Relaxed crystal structures

YPSe4 (P-1), relaxed in optB86b-vdW:
{"group": "P-1", "cell": {"a": 6.687, "b": 6.864, "c": 7.052, "alpha": 84.39, "beta": 87.93, "gamma": 82.44}, "sites": [["Y", "2i", 0.2084, 0.2017, 0.0659], ["P", "2i", 0.3048, 0.7659, 0.7943], ["Se", "2i", 0.0805, 0.038, 0.7313], ["Se", "2i", 0.1097, 0.5298, 0.7555], ["Se", "2i", 0.388, 0.7663, 0.102], ["Se", "2i", 0.4258, 0.2571, 0.3921]]}

Y2PtSe (Cmcm), relaxed in optB86b-vdW:
{"group": "Cmcm", "cell": {"a": 3.844, "b": 22.332, "c": 4.284}, "sites": [["Y", "4c", 0, 0.0619, 0.25], ["Y", "4c", 0, 0.3237, 0.25], ["Pt", "4c", 0, 0.4537, 0.25], ["Se", "4c", 0, 0.193, 0.25]]}

Y4PtSe3 (I4/mmm), relaxed in optB86b-vdW:
{"group": "I4/mmm", "cell": {"a": 5.761, "c": 11.469}, "sites": [["Y", "4c", 0, 0.5, 0], ["Y", "4e", 0, 0, 0.2454], ["Pt", "2a", 0, 0, 0], ["Se", "2b", 0, 0, 0.5], ["Se", "4d", 0, 0.5, 0.25]]}

Y2SiP (Cmcm), relaxed in optB86b-vdW:
{"group": "Cmcm", "cell": {"a": 4.13, "b": 22.063, "c": 3.888}, "sites": [["Y", "4c", 0, 0.0664, 0.25], ["Y", "4c", 0, 0.3131, 0.25], ["Si", "4c", 0, 0.463, 0.25], ["P", "4c", 0, 0.1882, 0.25]]}

Y4Se7 (P-42m), relaxed in optB86b-vdW:
{"group": "P-42m", "cell": {"a": 5.66, "c": 8.186}, "sites": [["Y", "4n", 0.2466, 0.2466, 0.2683], ["Se", "1a", 0, 0, 0], ["Se", "2e", 0.5, 0, 0], ["Se", "4n", 0.2531, 0.2531, 0.6325]]}

YInSe3 (R3m), relaxed in optB86b-vdW:
{"group": "R3m", "cell": {"a": 4.142, "c": 28.912}, "sites": [["Y", "3a", 0, 0, 0], ["In", "3a", 0, 0, 0.1873], ["Se", "3a", 0, 0, 0.2758], ["Se", "3a", 0, 0, 0.4804], ["Se", "3a", 0, 0, 0.7165]]}

Y2PtSe (R-3m), relaxed in optB86b-vdW:
{"group": "R-3m", "cell": {"a": 3.986, "c": 21.069}, "sites": [["Pt", "3a", 0, 0, 0], ["Se", "3b", 0, 0, 0.5], ["Y", "6c", 0, 0, 0.2558]]}

Y4PtSe3 (Cmcm), relaxed in optB86b-vdW:
{"group": "Cmcm", "cell": {"a": 3.945, "b": 45.554, "c": 4.148}, "sites": [["Y", "4c", 0, 0.0311, 0.25], ["Se", "4c", 0, 0.0948, 0.25], ["Y", "4c", 0, 0.1577, 0.25], ["Se", "4c", 0, 0.2205, 0.25], ["Y", "4c", 0, 0.2841, 0.25], ["Se", "4c", 0, 0.3474, 0.25], ["Y", "4c", 0, 0.4123, 0.25], ["Pt", "4c", 0, 0.4765, 0.25]]}
